Relaxed structures from a DFT study of the aqueous cleavage of the Si-O bond of Si(OH)3-OTi(OH)3 (a cluster model of a silicate of Ti) by acid hydrolysis with H3O⁺; 3 further explicit waters

They can include metastable forms and fragments. Learned potentials proposed many of the starting structures.

The reactants' complex (15 H, 11 O, 1 Si and 1 Ti atoms, charge +1, singlet), relaxed in B3LYP-D4 in a continuum of water:
28
pbc="F F F"
O 0.429 0.096 2.438
Ti -1.106 0.531 1.533
O -2.272 1.339 2.619
O -1.829 -1.032 0.844
O -0.625 1.551 0.124
Si 0.271 1.801 -1.224
O -0.382 2.963 -2.162
O 1.797 2.211 -0.827
O 0.305 0.406 -2.09
O 0.098 -2.897 0.225
O 1.811 -1.473 -0.955
O -1.924 -0.99 -1.962
O 2.647 0.162 0.864
H 0.541 0.228 3.394
H -2.686 2.216 2.557
H -2.63 -1.428 1.227
H -0.543 3.845 -1.793
H 2.257 1.605 -0.201
H -0.562 -0.103 -2.141
H 3.494 0.063 1.326
H -0.644 -2.286 0.459
H -0.29 -3.573 -0.354
H 1.107 -2.094 -0.489
H 2.25 -0.924 -0.215
H -2.015 -1.02 -0.982
H -2.716 -0.528 -2.279
H 1.935 0.132 1.552
H 1.282 -0.802 -1.489

The products' complex (15 H, 11 O, 1 Si and 1 Ti atoms, charge +1, singlet), relaxed in B3LYP-D4 in a continuum of water:
28
pbc="F F F"
O 0.592 -2.041 -1.961
Ti -1.047 -0.825 -1.639
O -2.004 -1.524 -3.048
O -2.839 -0.09 -0.802
O -0.321 0.609 -2.011
Si 1.297 1.765 1.148
O -0.098 2.061 1.963
O 1.238 2.085 -0.434
O 1.566 0.141 1.307
O -0.654 -1.307 0.38
O -2.25 0.331 1.766
O 2.783 -1.235 -0.823
O 2.449 2.675 1.854
H 1.468 -1.783 -1.514
H -2.044 -1.096 -3.918
H -3.644 -0.614 -0.945
H -0.387 2.98 2.077
H 0.653 1.546 -1.035
H 1.776 -0.218 2.185
H -2.767 0.222 2.578
H 0.238 -1.011 0.674
H -1.272 -0.887 1.034
H 3.369 -1.944 -0.517
H -1.563 1.016 1.943
H 0.479 -3 -1.852
H 2.481 -0.774 -0.011
H 3.324 2.747 1.442
H -2.822 0.173 0.156

An intermediate (15 H, 11 O, 1 Si and 1 Ti atoms, charge +1, singlet), relaxed in B3LYP-D4 in a continuum of water:
28
pbc="F F F"
O 0.535 -1.792 1.827
Ti -0.299 -0.391 1.047
O -2.112 -0.666 0.873
O 0.689 1.384 0.968
O 0.138 -0.545 -0.675
Si 0.744 0.014 -2.114
O 1.773 1.17 -1.362
O 1.885 -0.924 -2.863
O -0.536 -1.381 -2.972
O -0.706 0.459 2.98
O 1.328 2.173 3.45
O -2.834 -1.419 -1.672
O -0.133 1.117 -2.978
H 1.042 -2.447 1.319
H -2.7 -0.774 1.638
H 1.093 1.818 1.761
H 2.033 1.935 -1.895
H 2.795 -0.635 -2.702
H -0.156 -2.274 -2.986
H 1.165 3.073 3.776
H -1.035 -0.142 3.668
H -0.015 1.037 3.389
H -2.645 -1.19 -0.73
H 2.161 1.891 3.862
H -3.27 -2.284 -1.644
H -1.416 -1.454 -2.486
H -0.771 0.763 -3.613
H 1.248 1.482 0.135

An intermediate (15 H, 11 O, 1 Si and 1 Ti atoms, charge +1, singlet), relaxed in B3LYP-D4 in a continuum of water:
28
pbc="F F F"
O 2.232 -1.339 -0.76
Ti 0.191 -1.268 -1.091
O 0.227 -1.946 -2.764
O -1.851 -1.262 -0.898
O 0.305 0.422 -1.012
Si 0.998 2.019 -0.323
O 0.653 2.74 -1.794
O -0.231 1.918 0.833
O 1.732 3.435 0.326
O 0.08 -2.466 0.569
O -2.402 0.397 0.998
O -1.749 -1.929 2.3
O 2.408 1.12 -0.063
H 2.702 -2.038 -0.278
H 0.316 -1.43 -3.582
H -2.325 -2.103 -0.79
H 0.196 2.163 -2.422
H -0.197 2.638 1.481
H 1.281 4.263 0.109
H -1.622 1.019 0.944
H -0.637 -2.281 1.279
H 0.885 -2.746 1.035
H -1.398 -1.809 3.196
H -3.203 0.942 1.008
H 2.508 -0.432 -0.408
H -2.058 -1.037 2.012
H 3.153 1.627 0.291
H -2.193 -0.614 -0.194
